Relaxed point defects in NbRe (Cmmm)

Each is one defect in a periodic cell, named by the atoms that it adds and removes. Nearby atoms may have rearranged, and its site needn't be the most stable one. Unless it was free, the lattice is the bulk crystal's, which may come from another functional.

Sc in place of one Nb atom (Nb23Re24Sc), relaxed in r2SCAN:
48
Lattice="9.5295 0 0 3.1765 0 -8.9887 0 9.0396 -4.4943" pbc="T T T"
Re 3.178 6.792 -11.241
Re 6.353 6.775 -11.236
Re 9.53 6.773 -11.238
Re 4.776 9.038 -11.213
Nb 6.344 0.001 -8.987
Nb 4.777 2.287 -8.987
Nb 7.941 2.26 -8.992
Nb 11.105 2.287 -8.987
Nb 3.177 4.526 -8.991
Nb 6.353 4.522 -8.988
Nb 9.529 4.522 -8.987
Nb 4.765 6.774 -8.983
Nb 7.941 6.773 -8.995
Nb 11.118 6.771 -8.988
Nb 9.53 9.038 -9
Re 7.941 0.002 -6.744
Re 11.105 -0.001 -6.717
Re 3.175 2.251 -6.745
Re 6.356 2.265 -6.742
Re 9.527 2.263 -6.745
Re 1.588 4.52 -6.742
Re 4.765 4.526 -6.737
Re 7.941 4.514 -6.746
Re 3.179 6.776 -6.738
Re 6.35 6.774 -6.741
Re 9.531 6.788 -6.738
Re 4.765 9.037 -6.739
Nb 3.176 0.001 -4.483
Nb 6.353 0 -4.494
Nb 1.588 2.268 -4.495
Nb 4.765 2.267 -4.489
Nb 7.941 2.266 -4.5
Nb 3.177 4.518 -4.496
Nb 6.353 4.518 -4.495
Nb 9.529 4.514 -4.492
Nb 1.601 6.753 -4.496
Nb 4.765 6.779 -4.491
Nb 7.929 6.752 -4.496
Re 1.601 0.001 -2.271
Re 7.93 0.002 -2.27
Re 9.528 2.247 -2.242
Re 3.176 2.267 -2.245
Re 6.353 2.265 -2.247
Re 1.586 4.521 -2.247
Re 4.765 4.52 -2.247
Re 7.943 4.519 -2.247
Sc 0 0 0
Nb 6.362 -0.001 -0.002

Sc in place of one Re atom (Nb24Re23Sc), relaxed in r2SCAN:
48
Lattice="9.5295 0 0 3.1765 0 -8.9887 0 9.0396 -4.4943" pbc="T T T"
Re 7.941 4.537 -11.229
Re 11.129 4.534 -11.236
Re 3.145 6.744 -11.232
Re 6.394 6.745 -11.237
Re 9.536 6.781 -11.233
Re 11.129 9.038 -11.238
Nb 9.535 0.003 -8.981
Nb 4.77 2.264 -8.98
Nb 7.952 2.271 -8.997
Nb 11.117 2.265 -9.001
Nb 3.181 4.52 -8.989
Nb 6.359 4.525 -8.985
Nb 9.535 4.523 -8.987
Nb 4.769 6.781 -8.994
Nb 7.953 6.78 -8.972
Nb 11.117 6.774 -8.977
Sc 4.77 0.003 -6.74
Re 7.94 0.007 -6.736
Re 3.146 2.3 -6.737
Re 6.393 2.3 -6.741
Re 9.533 2.265 -6.74
Re 1.599 4.509 -6.744
Re 4.772 4.526 -6.737
Re 7.942 4.511 -6.738
Re 3.182 6.764 -6.738
Re 6.354 6.779 -6.732
Re 9.538 6.784 -6.747
Nb 6.397 0.002 -4.453
Nb 9.534 0.004 -4.499
Nb 1.586 2.265 -4.489
Nb 4.771 2.268 -4.495
Nb 7.951 2.268 -4.478
Nb 3.182 4.523 -4.493
Nb 6.359 4.53 -4.482
Nb 9.534 4.515 -4.503
Nb 1.592 6.777 -4.49
Nb 4.777 6.781 -4.496
Nb 7.941 6.777 -4.507
Nb 3.144 0.002 -4.438
Re 1.593 0.005 -2.257
Re 9.539 2.267 -2.253
Re 4.771 0.001 -2.234
Re 7.947 0.004 -2.245
Re 3.181 2.282 -2.246
Re 6.355 2.262 -2.238
Re 1.593 4.52 -2.248
Nb 3.22 0.004 -0.052
Nb 9.495 0.003 -0.037
